Relaxed structures from a DFT study of Te on Mo's site at the coherent twin boundary on (112) in Mo (Im-3m)

They can include metastable forms and reference structures, such as a clean host or a free molecule. Learned potentials proposed many of the starting structures, and made any amorphous part.

A guest at one site (Mo167Te), relaxed in r2SCAN with the slip held:
168
Lattice="0 -8.9119 0 8.1861 4.4559 0 0 0 36.1514" pbc="T T T"
Mo 0.904 -6.684 1.221
Mo 3.636 -6.684 1.221
Mo 0.906 -2.228 1.221
Mo 3.636 -2.228 1.221
Mo 6.361 -2.228 1.218
Mo 6.361 2.228 1.223
Mo 2.726 -4.457 2.506
Mo 5.458 -4.454 2.505
Mo 8.182 -4.456 2.507
Mo 2.726 0.001 2.506
Mo 5.458 -0.002 2.505
Mo 8.182 0 2.507
Mo 1.819 -6.684 3.784
Mo 1.825 -2.228 3.797
Mo 4.549 -2.228 3.803
Mo 7.281 -2.228 3.795
Mo 4.549 2.228 3.805
Mo 7.279 2.228 3.794
Mo 3.655 -4.458 5.064
Mo 6.376 -4.457 5.082
Mo 0.919 -4.447 5.067
Mo 0.919 -0.009 5.067
Mo 3.655 0.003 5.064
Mo 6.376 0.001 5.082
Mo 2.741 -6.684 6.329
Mo 8.182 -2.228 6.338
Mo 2.724 -2.228 6.369
Mo 5.442 -2.228 6.364
Mo 5.467 2.228 6.363
Mo 8.181 2.228 6.367
Mo 4.553 -4.463 7.623
Mo 7.258 -4.472 7.623
Mo 1.836 -4.428 7.592
Mo 1.836 -0.028 7.592
Mo 4.553 0.007 7.623
Mo 7.258 0.016 7.623
Te 0.865 -6.684 8.986
Mo 3.676 -6.684 8.986
Mo 0.9 -2.228 8.986
Mo 3.627 -2.228 8.986
Mo 6.268 -2.228 8.986
Mo 6.364 2.228 8.986
Mo 4.553 -4.463 10.349
Mo 7.258 -4.472 10.349
Mo 4.553 0.007 10.349
Mo 7.258 0.016 10.349
Mo 1.836 -4.428 10.38
Mo 1.836 -0.028 10.38
Mo 2.741 -6.684 11.643
Mo 2.724 -2.228 11.603
Mo 5.442 -2.228 11.608
Mo 8.182 -2.228 11.634
Mo 5.467 2.228 11.609
Mo 8.181 2.228 11.605
Mo 3.655 -4.458 12.908
Mo 6.376 -4.457 12.89
Mo 0.919 -4.447 12.905
Mo 0.919 -0.009 12.905
Mo 3.655 0.003 12.908
Mo 6.376 0.001 12.89
Mo 1.819 -6.684 14.188
Mo 1.825 -2.228 14.175
Mo 4.549 -2.228 14.169
Mo 7.281 -2.228 14.177
Mo 4.549 2.228 14.167
Mo 7.279 2.228 14.178
Mo 2.726 -4.457 15.466
Mo 5.458 -4.454 15.467
Mo 8.182 -4.456 15.465
Mo 2.726 0.001 15.466
Mo 5.458 -0.002 15.467
Mo 8.182 0 15.465
Mo 6.361 2.228 16.749
Mo 0.904 -6.684 16.751
Mo 3.636 -6.684 16.751
Mo 0.906 -2.228 16.75
Mo 3.636 -2.228 16.751
Mo 6.361 -2.228 16.754
Mo 1.816 -4.455 18.034
Mo 4.544 -4.457 18.035
Mo 7.274 -4.455 18.035
Mo 1.816 -0.001 18.034
Mo 4.544 0.001 18.035
Mo 7.274 -0.001 18.035
Mo 2.727 -6.684 19.317
Mo 2.728 -2.228 19.318
Mo 5.457 -2.228 19.316
Mo 8.185 -2.228 19.317
Mo 5.456 2.228 19.318
Mo 8.184 2.228 19.315
Mo 0.91 -4.455 20.603
Mo 3.639 -4.455 20.603
Mo 6.367 -4.456 20.603
Mo 0.91 -0.001 20.603
Mo 3.639 -0.001 20.603
Mo 6.367 0 20.603
Mo 1.815 -6.684 21.892
Mo 1.813 -2.228 21.891
Mo 4.543 -2.228 21.891
Mo 7.272 -2.228 21.891
Mo 4.543 2.228 21.891
Mo 7.272 2.228 21.891
Mo 2.721 -4.457 23.17
Mo 5.449 -4.456 23.169
Mo 8.178 -4.456 23.169
Mo 2.721 0.001 23.17
Mo 5.449 0 23.169
Mo 8.178 0 23.169
Mo 0.918 -6.684 24.456
Mo 3.647 -6.684 24.455
Mo 0.919 -2.228 24.455
Mo 3.647 -2.228 24.454
Mo 6.376 -2.228 24.455
Mo 6.376 2.228 24.455
Mo 1.82 -4.456 25.707
Mo 4.549 -4.455 25.707
Mo 7.277 -4.456 25.707
Mo 1.82 0 25.707
Mo 4.549 0 25.707
Mo 7.277 0 25.707
Mo 0.022 -6.684 27.062
Mo 2.751 -6.684 27.062
Mo 0.021 -2.228 27.062
Mo 2.75 -2.228 27.062
Mo 5.479 -2.228 27.062
Mo 5.479 2.228 27.062
Mo 1.82 -4.456 28.417
Mo 4.549 -4.455 28.416
Mo 7.277 -4.456 28.416
Mo 1.82 0 28.417
Mo 4.549 0 28.416
Mo 7.277 0 28.416
Mo 0.918 -6.684 29.668
Mo 3.647 -6.684 29.668
Mo 0.919 -2.228 29.669
Mo 3.647 -2.228 29.669
Mo 6.376 -2.228 29.668
Mo 6.376 2.228 29.668
Mo 2.721 -4.457 30.954
Mo 5.449 -4.456 30.954
Mo 8.178 -4.456 30.954
Mo 2.721 0.001 30.954
Mo 5.449 0 30.954
Mo 8.178 0 30.954
Mo 1.815 -6.684 32.232
Mo 1.813 -2.228 32.232
Mo 4.543 -2.228 32.232
Mo 7.272 -2.228 32.232
Mo 4.543 2.228 32.232
Mo 7.272 2.228 32.232
Mo 0.91 -4.455 33.521
Mo 3.639 -4.455 33.521
Mo 6.367 -4.456 33.521
Mo 0.91 -0.001 33.521
Mo 3.639 -0.001 33.521
Mo 6.367 0 33.521
Mo 2.727 -6.684 34.806
Mo 2.728 -2.228 34.806
Mo 5.457 -2.228 34.807
Mo 8.185 -2.228 34.806
Mo 5.456 2.228 34.805
Mo 8.184 2.228 34.808
Mo 1.816 -4.455 36.089
Mo 4.544 -4.457 36.088
Mo 7.274 -4.455 36.089
Mo 1.816 -0.001 36.089
Mo 4.544 0.001 36.088
Mo 7.274 -0.001 36.089

A guest at one site (Mo167Te), relaxed in r2SCAN with the slip held:
168
Lattice="0 -8.9119 0 8.1861 4.4559 0 0 0 36.1514" pbc="T T T"
Mo 0.904 -6.684 1.223
Mo 3.636 -6.685 1.22
Mo 0.904 -2.227 1.223
Mo 3.636 -2.226 1.22
Mo 6.369 -2.229 1.223
Mo 6.369 2.229 1.223
Mo 2.727 -4.456 2.506
Mo 5.455 -4.456 2.512
Mo 0.003 0 2.505
Mo 2.727 0 2.493
Mo 5.45 0 2.521
Mo 8.185 0 2.504
Mo 1.825 -6.673 3.791
Mo 1.825 -2.239 3.791
Mo 4.559 -2.224 3.788
Mo 7.276 -2.224 3.797
Mo 4.559 2.224 3.788
Mo 7.276 2.224 3.797
Mo 0.9 0 5.04
Mo 0.916 -4.456 5.075
Mo 3.65 -4.456 5.072
Mo 6.363 -4.456 5.071
Mo 3.659 0 5.063
Mo 6.41 0 5.084
Mo 2.748 -6.645 6.34
Mo 2.748 -2.267 6.34
Mo 5.454 -2.226 6.366
Mo 8.172 -2.234 6.38
Mo 5.454 2.226 6.366
Mo 8.172 2.234 6.38
Mo 1.83 -4.456 7.621
Mo 4.571 -4.456 7.617
Mo 7.208 -4.456 7.627
Mo 4.626 0 7.611
Mo 7.294 0 7.623
Te 1.859 0 7.657
Mo 3.644 -6.657 9.011
Mo 0.872 -6.636 9.017
Mo 0.872 -2.276 9.017
Mo 3.644 -2.255 9.011
Mo 6.347 -2.22 9.008
Mo 6.347 2.22 9.008
Mo 1.799 -4.456 10.346
Mo 4.534 -4.456 10.331
Mo 7.268 -4.456 10.372
Mo 1.822 0 10.394
Mo 4.561 0 10.355
Mo 7.282 0 10.354
Mo 2.727 -6.679 11.618
Mo 2.727 -2.232 11.618
Mo 5.453 -2.225 11.615
Mo 8.172 -2.227 11.611
Mo 5.453 2.225 11.615
Mo 8.172 2.227 11.611
Mo 0.914 -4.456 12.894
Mo 3.639 -4.456 12.883
Mo 6.365 -4.456 12.895
Mo 0.917 0 12.887
Mo 3.642 0 12.895
Mo 6.369 0 12.898
Mo 1.821 -6.684 14.174
Mo 1.821 -2.228 14.174
Mo 4.551 -2.227 14.177
Mo 7.28 -2.231 14.175
Mo 4.551 2.227 14.177
Mo 7.28 2.231 14.175
Mo 2.726 -4.456 15.464
Mo 5.452 -4.456 15.461
Mo 8.182 -4.456 15.468
Mo 2.722 0 15.464
Mo 5.454 0 15.461
Mo 8.182 0 15.464
Mo 0.907 -6.684 16.75
Mo 3.636 -6.685 16.748
Mo 0.907 -2.228 16.75
Mo 3.636 -2.227 16.748
Mo 6.366 -2.227 16.752
Mo 6.366 2.227 16.752
Mo 1.819 -4.456 18.031
Mo 4.548 -4.456 18.033
Mo 7.276 -4.456 18.03
Mo 1.821 0 18.032
Mo 4.547 0 18.032
Mo 7.274 0 18.031
Mo 0.002 -6.684 19.316
Mo 2.731 -6.684 19.315
Mo 0.002 -2.228 19.316
Mo 2.731 -2.228 19.315
Mo 5.459 -2.229 19.314
Mo 5.459 2.229 19.314
Mo 0.912 -4.456 20.6
Mo 3.641 -4.456 20.6
Mo 6.37 -4.456 20.601
Mo 0.913 0 20.6
Mo 3.643 0 20.6
Mo 6.371 0 20.601
Mo 1.818 -6.684 21.89
Mo 1.818 -2.228 21.89
Mo 4.546 -2.228 21.889
Mo 7.275 -2.228 21.889
Mo 4.546 2.228 21.889
Mo 7.275 2.228 21.889
Mo 2.722 -4.456 23.168
Mo 5.452 -4.456 23.166
Mo 8.181 -4.456 23.167
Mo 2.722 0 23.167
Mo 5.452 0 23.167
Mo 8.18 0 23.167
Mo 0.92 -6.684 24.453
Mo 3.649 -6.684 24.453
Mo 0.92 -2.228 24.453
Mo 3.649 -2.228 24.453
Mo 6.378 -2.228 24.453
Mo 6.378 2.228 24.453
Mo 1.822 -4.456 25.705
Mo 4.55 -4.456 25.705
Mo 7.278 -4.456 25.705
Mo 1.822 0 25.705
Mo 4.549 0 25.705
Mo 7.279 0 25.706
Mo 0.018 -6.684 27.059
Mo 2.745 -6.684 27.06
Mo 0.018 -2.228 27.059
Mo 2.745 -2.228 27.06
Mo 5.476 -2.228 27.06
Mo 5.476 2.228 27.06
Mo 1.813 -4.456 28.413
Mo 4.542 -4.456 28.415
Mo 7.27 -4.456 28.414
Mo 1.812 0 28.415
Mo 4.544 0 28.414
Mo 7.271 0 28.416
Mo 0.914 -6.684 29.667
Mo 3.642 -6.684 29.666
Mo 0.914 -2.228 29.667
Mo 3.642 -2.228 29.666
Mo 6.371 -2.229 29.667
Mo 6.371 2.229 29.667
Mo 2.716 -4.456 30.953
Mo 5.445 -4.456 30.953
Mo 8.174 -4.456 30.955
Mo 2.717 0 30.952
Mo 5.444 0 30.953
Mo 8.174 0 30.953
Mo 1.812 -6.683 32.231
Mo 1.812 -2.229 32.231
Mo 4.541 -2.229 32.232
Mo 7.268 -2.228 32.23
Mo 4.541 2.229 32.232
Mo 7.268 2.228 32.23
Mo 0.906 -4.456 33.521
Mo 3.636 -4.456 33.519
Mo 6.366 -4.456 33.521
Mo 0.908 0 33.517
Mo 3.634 0 33.52
Mo 6.365 0 33.519
Mo 2.726 -6.685 34.806
Mo 2.726 -2.227 34.806
Mo 5.452 -2.227 34.803
Mo 8.184 -2.228 34.805
Mo 5.452 2.227 34.803
Mo 8.184 2.228 34.805
Mo 1.817 -4.456 36.088
Mo 4.545 -4.456 36.089
Mo 7.271 -4.456 36.085
Mo 1.817 0 36.093
Mo 4.547 0 36.089
Mo 7.269 0 36.091

A guest at one site (Mo167Te), relaxed in r2SCAN with the slip held:
168
Lattice="0 -8.9119 0 8.1861 4.4559 0 0 0 36.1514" pbc="T T T"
Mo 0.908 -6.684 1.21
Mo 3.629 -6.684 1.236
Mo 0.909 -2.228 1.224
Mo 3.634 -2.228 1.229
Mo 6.368 -2.228 1.227
Mo 6.364 2.228 1.221
Mo 2.736 -4.461 2.499
Mo 5.451 -4.462 2.505
Mo 0.002 -4.443 2.499
Mo 0.002 -0.013 2.499
Mo 2.736 0.005 2.499
Mo 5.451 0.006 2.505
Mo 7.262 -2.228 3.741
Mo 1.833 -6.684 3.794
Mo 1.828 -2.228 3.804
Mo 4.539 -2.228 3.798
Mo 4.575 2.228 3.808
Mo 7.27 2.228 3.796
Mo 0.938 -4.408 5.05
Mo 0.938 -0.048 5.05
Mo 3.651 -4.451 5.08
Mo 6.367 -4.464 5.083
Mo 3.651 -0.005 5.08
Mo 6.367 0.008 5.083
Mo 2.784 -6.684 6.363
Mo 2.725 -2.228 6.378
Mo 5.402 -2.228 6.377
Te 8.183 -2.228 6.4
Mo 5.443 2.228 6.378
Mo 8.179 2.228 6.376
Mo 4.549 -4.458 7.646
Mo 1.836 -4.445 7.633
Mo 1.836 -0.011 7.633
Mo 4.549 0.002 7.646
Mo 7.253 -4.51 7.66
Mo 7.253 0.054 7.66
Mo 0.927 -6.684 9.034
Mo 3.633 -6.684 9.006
Mo 0.907 -2.228 9.007
Mo 3.599 -2.228 8.993
Mo 6.319 -2.228 9.032
Mo 6.357 2.228 8.989
Mo 1.825 -4.455 10.355
Mo 4.546 -4.467 10.356
Mo 7.284 -4.454 10.36
Mo 1.825 -0.001 10.355
Mo 4.546 0.011 10.356
Mo 7.284 -0.002 10.36
Mo 0 -6.684 11.614
Mo 2.72 -6.684 11.613
Mo 2.723 -2.228 11.609
Mo 5.459 -2.228 11.581
Mo 5.453 2.228 11.613
Mo 8.175 2.228 11.602
Mo 0.921 -4.456 12.895
Mo 3.65 -4.452 12.894
Mo 6.378 -4.453 12.892
Mo 0.921 0 12.895
Mo 3.65 -0.004 12.894
Mo 6.378 -0.003 12.892
Mo 1.824 -6.684 14.173
Mo 1.822 -2.228 14.173
Mo 4.55 -2.228 14.177
Mo 7.277 -2.228 14.169
Mo 4.551 2.228 14.172
Mo 7.281 2.228 14.173
Mo 2.728 -4.457 15.462
Mo 5.456 -4.457 15.462
Mo 8.183 -4.456 15.463
Mo 2.728 0.001 15.462
Mo 5.456 0.001 15.462
Mo 8.183 0.001 15.463
Mo 0.908 -6.684 16.746
Mo 3.637 -6.684 16.747
Mo 0.909 -2.228 16.746
Mo 3.638 -2.228 16.744
Mo 6.366 -2.228 16.747
Mo 6.365 2.228 16.747
Mo 1.819 -4.455 18.03
Mo 4.547 -4.456 18.03
Mo 7.276 -4.456 18.03
Mo 1.819 -0.001 18.03
Mo 4.547 0 18.03
Mo 7.276 0 18.03
Mo 0 -6.684 19.312
Mo 2.729 -6.684 19.314
Mo 0 -2.228 19.313
Mo 2.728 -2.228 19.314
Mo 5.456 -2.228 19.312
Mo 5.457 2.228 19.313
Mo 0.91 -4.456 20.598
Mo 3.639 -4.456 20.599
Mo 6.367 -4.456 20.598
Mo 0.91 0.001 20.598
Mo 3.639 0 20.599
Mo 6.367 0 20.598
Mo 1.814 -6.684 21.887
Mo 1.814 -2.228 21.887
Mo 4.543 -2.228 21.888
Mo 7.271 -2.228 21.888
Mo 4.543 2.228 21.888
Mo 7.271 2.228 21.888
Mo 2.719 -4.456 23.165
Mo 5.448 -4.456 23.166
Mo 8.177 -4.456 23.166
Mo 2.719 0 23.165
Mo 5.448 0 23.166
Mo 8.177 0 23.166
Mo 0.916 -6.684 24.451
Mo 3.645 -6.684 24.451
Mo 0.916 -2.228 24.451
Mo 3.645 -2.228 24.45
Mo 6.374 -2.228 24.452
Mo 6.374 2.228 24.452
Mo 1.817 -4.456 25.703
Mo 4.545 -4.456 25.704
Mo 7.274 -4.456 25.705
Mo 1.817 0 25.703
Mo 4.545 0 25.704
Mo 7.274 0 25.705
Mo 0.014 -6.684 27.059
Mo 2.743 -6.684 27.059
Mo 0.015 -2.228 27.058
Mo 2.743 -2.228 27.058
Mo 5.471 -2.228 27.058
Mo 5.472 2.228 27.059
Mo 1.816 -4.457 28.411
Mo 4.546 -4.456 28.414
Mo 7.273 -4.455 28.414
Mo 1.816 0.001 28.411
Mo 4.546 0 28.414
Mo 7.273 -0.001 28.414
Mo 0.918 -6.684 29.667
Mo 3.646 -6.684 29.667
Mo 0.916 -2.228 29.666
Mo 3.644 -2.228 29.666
Mo 6.374 -2.228 29.669
Mo 6.375 2.228 29.666
Mo 2.721 -4.454 30.953
Mo 5.448 -4.456 30.953
Mo 8.179 -4.457 30.951
Mo 2.721 -0.002 30.953
Mo 5.448 0 30.953
Mo 8.179 0.001 30.951
Mo 1.814 -6.684 32.23
Mo 1.814 -2.228 32.23
Mo 4.546 -2.228 32.233
Mo 7.272 -2.228 32.227
Mo 4.543 2.228 32.231
Mo 7.27 2.228 32.232
Mo 0.91 -4.457 33.519
Mo 3.637 -4.457 33.518
Mo 6.369 -4.456 33.517
Mo 0.91 0.001 33.519
Mo 3.637 0.001 33.518
Mo 6.369 0 33.517
Mo 2.729 -6.684 34.807
Mo 0.001 -2.228 34.806
Mo 2.73 -2.228 34.804
Mo 5.454 -2.228 34.8
Mo 8.185 -2.228 34.809
Mo 5.452 2.228 34.808
Mo 1.819 -4.458 36.087
Mo 4.552 -4.455 36.089
Mo 7.274 -4.454 36.09
Mo 1.819 0.002 36.087
Mo 4.552 -0.001 36.089
Mo 7.274 -0.002 36.09

A guest at one site (Mo167Te), relaxed in r2SCAN with the slip held:
168
Lattice="0 -8.9119 0 8.1861 4.4559 0 0 0 36.1514" pbc="T T T"
Te 0.91 -6.684 1.232
Mo 3.695 -6.684 1.231
Mo 0.909 -2.228 1.234
Mo 3.644 -2.228 1.233
Mo 6.312 -2.228 1.233
Mo 6.36 2.228 1.232
Mo 5.454 -4.459 2.53
Mo 2.741 -4.449 2.532
Mo 2.741 -0.007 2.532
Mo 5.454 0.003 2.53
Mo 8.163 0.049 2.55
Mo 8.163 4.407 2.55
Mo 1.831 -2.228 3.823
Mo 4.528 -2.228 3.81
Mo 7.272 -2.228 3.832
Mo 4.568 2.228 3.825
Mo 7.278 2.228 3.816
Mo 1.84 -6.684 3.869
Mo 3.651 -4.451 5.105
Mo 6.37 -4.451 5.106
Mo 0.917 -4.446 5.107
Mo 0.917 -0.01 5.107
Mo 3.651 -0.005 5.105
Mo 6.37 -0.005 5.106
Mo 2.724 -6.684 6.385
Mo 2.726 -2.228 6.388
Mo 5.46 -2.228 6.373
Mo 8.179 -2.228 6.397
Mo 5.456 2.228 6.38
Mo 8.179 2.228 6.384
Mo 1.824 -4.458 7.64
Mo 4.551 -4.456 7.639
Mo 7.279 -4.454 7.644
Mo 1.824 0.002 7.64
Mo 4.551 0 7.639
Mo 7.279 -0.001 7.644
Mo 0.899 -6.684 8.994
Mo 3.63 -6.684 9.001
Mo 0.896 -2.228 8.997
Mo 3.627 -2.228 8.991
Mo 6.355 -2.228 8.994
Mo 6.354 2.228 8.999
Mo 1.823 -4.454 10.351
Mo 4.552 -4.455 10.353
Mo 7.28 -4.456 10.352
Mo 1.823 -0.002 10.351
Mo 4.552 0 10.353
Mo 7.28 0 10.352
Mo 2.722 -6.684 11.602
Mo 2.723 -2.228 11.603
Mo 5.45 -2.228 11.603
Mo 8.18 -2.228 11.603
Mo 5.451 2.228 11.604
Mo 8.18 2.228 11.604
Mo 0.92 -4.455 12.889
Mo 3.648 -4.456 12.889
Mo 6.377 -4.456 12.89
Mo 0.92 0 12.889
Mo 3.648 0 12.889
Mo 6.377 0 12.89
Mo 1.824 -6.684 14.167
Mo 1.824 -2.228 14.167
Mo 4.553 -2.228 14.166
Mo 7.281 -2.228 14.167
Mo 4.553 2.228 14.167
Mo 7.282 2.228 14.167
Mo 0 -4.456 15.457
Mo 2.728 -4.456 15.457
Mo 5.456 -4.456 15.456
Mo 0 0 15.457
Mo 2.728 0 15.457
Mo 5.456 0 15.456
Mo 0.909 -6.684 16.742
Mo 3.638 -6.684 16.742
Mo 0.909 -2.228 16.742
Mo 3.637 -2.228 16.742
Mo 6.366 -2.228 16.742
Mo 6.367 2.228 16.742
Mo 1.819 -4.456 18.025
Mo 4.548 -4.456 18.025
Mo 7.277 -4.456 18.025
Mo 1.819 0 18.025
Mo 4.548 0 18.025
Mo 7.277 0 18.025
Mo 0.001 -6.684 19.308
Mo 2.73 -6.684 19.308
Mo 0.001 -2.228 19.308
Mo 2.73 -2.228 19.308
Mo 5.459 -2.228 19.308
Mo 5.459 2.228 19.308
Mo 0.911 -4.456 20.594
Mo 3.64 -4.456 20.593
Mo 6.368 -4.456 20.593
Mo 0.911 0 20.594
Mo 3.64 0 20.593
Mo 6.368 0 20.593
Mo 1.815 -6.684 21.883
Mo 1.815 -2.228 21.883
Mo 4.543 -2.228 21.883
Mo 7.272 -2.228 21.883
Mo 4.543 2.228 21.883
Mo 7.272 2.228 21.883
Mo 2.719 -4.456 23.161
Mo 5.448 -4.456 23.16
Mo 8.176 -4.456 23.161
Mo 2.719 0 23.161
Mo 5.448 0 23.16
Mo 8.176 0 23.161
Mo 0.915 -6.684 24.447
Mo 3.644 -6.684 24.447
Mo 0.915 -2.228 24.448
Mo 3.644 -2.228 24.447
Mo 6.372 -2.228 24.447
Mo 6.373 2.228 24.447
Mo 1.814 -4.455 25.7
Mo 4.542 -4.456 25.699
Mo 7.271 -4.456 25.699
Mo 1.814 -0.001 25.7
Mo 4.542 0 25.699
Mo 7.271 0 25.699
Mo 0.011 -6.684 27.052
Mo 2.738 -6.684 27.053
Mo 0.011 -2.228 27.056
Mo 2.742 -2.228 27.054
Mo 5.47 -2.228 27.056
Mo 5.468 2.228 27.054
Mo 1.814 -4.457 28.409
Mo 4.543 -4.458 28.406
Mo 7.273 -4.456 28.408
Mo 1.814 0.001 28.409
Mo 4.543 0.002 28.406
Mo 7.273 0 28.408
Mo 0.913 -6.684 29.665
Mo 3.644 -6.684 29.664
Mo 0.916 -2.228 29.663
Mo 3.645 -2.228 29.661
Mo 6.37 -2.228 29.657
Mo 6.369 2.228 29.666
Mo 2.721 -4.458 30.946
Mo 5.452 -4.455 30.95
Mo 8.176 -4.455 30.949
Mo 2.721 0.002 30.946
Mo 5.452 -0.001 30.95
Mo 8.176 -0.001 30.949
Mo 1.814 -6.684 32.216
Mo 1.816 -2.228 32.23
Mo 4.539 -2.228 32.233
Mo 7.272 -2.228 32.229
Mo 4.536 2.228 32.24
Mo 7.271 2.228 32.227
Mo 3.646 -4.461 33.51
Mo 6.363 -4.462 33.512
Mo 0.912 -4.446 33.511
Mo 0.912 -0.009 33.511
Mo 3.646 0.005 33.51
Mo 6.363 0.006 33.512
Mo 2.739 -6.684 34.794
Mo 2.731 -2.228 34.81
Mo 5.443 -2.228 34.801
Mo 8.168 -2.228 34.754
Mo 5.481 2.228 34.814
Mo 8.179 2.228 34.802
Mo 4.551 -4.453 36.089
Mo 7.265 -4.464 36.09
Mo 1.84 -4.407 36.068
Mo 1.84 -0.049 36.068
Mo 4.551 -0.003 36.089
Mo 7.265 0.008 36.09

A guest at one site (Mo167Te), relaxed in r2SCAN with the slip held:
168
Lattice="0 -8.9119 0 8.1861 4.4559 0 0 0 36.1514" pbc="T T T"
Mo 3.65 -6.677 1.244
Mo 3.65 -2.235 1.244
Mo 6.363 -2.225 1.242
Mo 6.363 2.225 1.242
Mo 0.887 -6.635 1.265
Mo 0.887 -2.277 1.265
Mo 2.736 -4.456 2.534
Mo 5.432 -4.456 2.521
Mo 8.175 -4.456 2.542
Mo 5.47 0 2.534
Mo 8.182 0 2.525
Mo 2.744 0 2.579
Mo 1.821 -6.675 3.828
Mo 1.821 -2.237 3.828
Mo 4.557 -2.233 3.826
Mo 7.273 -2.232 3.828
Mo 4.557 2.233 3.826
Mo 7.273 2.232 3.828
Mo 0.916 -4.456 5.097
Mo 3.646 -4.456 5.099
Mo 6.383 -4.456 5.088
Mo 0.918 0 5.109
Mo 3.649 0 5.098
Mo 6.379 0 5.094
Mo 2.723 -6.684 6.386
Mo 2.723 -2.228 6.386
Mo 5.447 -2.229 6.385
Mo 8.178 -2.23 6.389
Mo 5.447 2.229 6.385
Mo 8.178 2.23 6.389
Mo 1.821 -4.456 7.64
Mo 4.556 -4.456 7.636
Mo 7.279 -4.456 7.639
Mo 1.827 0 7.634
Mo 4.551 0 7.646
Mo 7.276 0 7.642
Mo 0.899 -6.685 8.996
Mo 3.627 -6.683 8.997
Mo 0.899 -2.227 8.996
Mo 3.627 -2.229 8.997
Mo 6.357 -2.228 8.998
Mo 6.357 2.228 8.998
Mo 4.554 -4.456 10.349
Mo 1.827 -4.456 10.351
Mo 7.283 -4.456 10.351
Mo 1.826 0 10.35
Mo 4.557 0 10.35
Mo 7.286 0 10.351
Mo 2.726 -6.685 11.602
Mo 2.726 -2.227 11.602
Mo 5.454 -2.228 11.603
Mo 8.182 -2.227 11.602
Mo 5.454 2.228 11.603
Mo 8.182 2.227 11.602
Mo 0.921 -4.456 12.889
Mo 3.65 -4.456 12.888
Mo 6.379 -4.456 12.888
Mo 0.921 0 12.888
Mo 3.649 0 12.889
Mo 6.378 0 12.889
Mo 1.825 -6.684 14.166
Mo 1.825 -2.228 14.166
Mo 4.554 -2.228 14.166
Mo 7.283 -2.228 14.166
Mo 4.554 2.228 14.166
Mo 7.283 2.228 14.166
Mo 0 -4.456 15.455
Mo 2.728 -4.456 15.456
Mo 5.457 -4.456 15.456
Mo -0.001 0 15.455
Mo 2.728 0 15.456
Mo 5.457 0 15.455
Mo 0.909 -6.684 16.741
Mo 3.638 -6.684 16.741
Mo 0.909 -2.228 16.741
Mo 3.638 -2.228 16.741
Mo 6.367 -2.228 16.741
Mo 6.367 2.228 16.741
Mo 1.819 -4.456 18.024
Mo 4.548 -4.456 18.024
Mo 7.276 -4.456 18.024
Mo 1.819 0 18.024
Mo 4.548 0 18.024
Mo 7.277 0 18.024
Mo 0 -6.684 19.307
Mo 2.729 -6.684 19.307
Mo 0 -2.228 19.307
Mo 2.729 -2.228 19.307
Mo 5.458 -2.228 19.307
Mo 5.458 2.228 19.307
Mo 0.91 -4.456 20.592
Mo 3.639 -4.456 20.592
Mo 6.367 -4.456 20.592
Mo 0.91 0 20.592
Mo 3.639 0 20.592
Mo 6.368 0 20.592
Mo 1.813 -6.684 21.882
Mo 1.813 -2.228 21.882
Mo 4.542 -2.228 21.881
Mo 7.271 -2.228 21.881
Mo 4.542 2.228 21.881
Mo 7.271 2.228 21.881
Mo 2.717 -4.456 23.159
Mo 5.446 -4.456 23.159
Mo 8.175 -4.456 23.159
Mo 2.717 0 23.16
Mo 5.446 0 23.16
Mo 8.175 0 23.159
Mo 0.912 -6.685 24.445
Mo 3.642 -6.683 24.445
Mo 0.912 -2.227 24.445
Mo 3.642 -2.228 24.445
Mo 6.37 -2.228 24.445
Mo 6.37 2.228 24.445
Mo 1.811 -4.456 25.696
Mo 4.538 -4.456 25.697
Mo 7.268 -4.456 25.697
Mo 1.812 0 25.697
Mo 4.541 0 25.697
Mo 7.27 0 25.699
Mo 0.011 -6.683 27.051
Mo 2.739 -6.685 27.052
Mo 0.011 -2.229 27.051
Mo 2.739 -2.227 27.052
Mo 5.467 -2.228 27.05
Mo 5.467 2.228 27.05
Mo 1.818 -4.456 28.408
Mo 4.549 -4.456 28.406
Mo 7.273 -4.456 28.401
Mo 1.812 0 28.413
Mo 4.545 0 28.408
Mo 7.269 0 28.411
Mo 0.915 -6.684 29.662
Mo 3.646 -6.686 29.659
Mo 0.915 -2.228 29.662
Mo 3.646 -2.226 29.659
Mo 6.378 -2.227 29.662
Mo 6.378 2.227 29.662
Mo 2.72 0 30.939
Mo 8.178 0 30.949
Mo 2.722 -4.456 30.951
Mo 5.445 -4.456 30.954
Mo 8.175 -4.456 30.95
Mo 5.441 0 30.96
Mo 1.818 -6.675 32.219
Mo 1.818 -2.237 32.219
Mo 4.551 -2.224 32.22
Mo 7.268 -2.223 32.222
Mo 4.551 2.224 32.22
Mo 7.268 2.223 32.222
Mo 0.902 -4.456 33.514
Mo 3.642 -4.456 33.522
Mo 6.354 -4.456 33.514
Mo 0.894 0 33.469
Mo 3.649 0 33.506
Mo 6.392 0 33.527
Mo 2.751 -6.635 34.783
Mo 2.751 -2.277 34.783
Mo 5.462 -2.231 34.805
Mo 8.175 -2.221 34.803
Mo 5.462 2.231 34.805
Mo 8.175 2.221 34.803
Mo 1.819 -4.456 36.1
Mo 4.552 -4.456 36.099
Mo 7.221 -4.456 36.102
Te 1.819 0 36.1
Mo 4.603 0 36.097
Mo 7.272 0 36.1
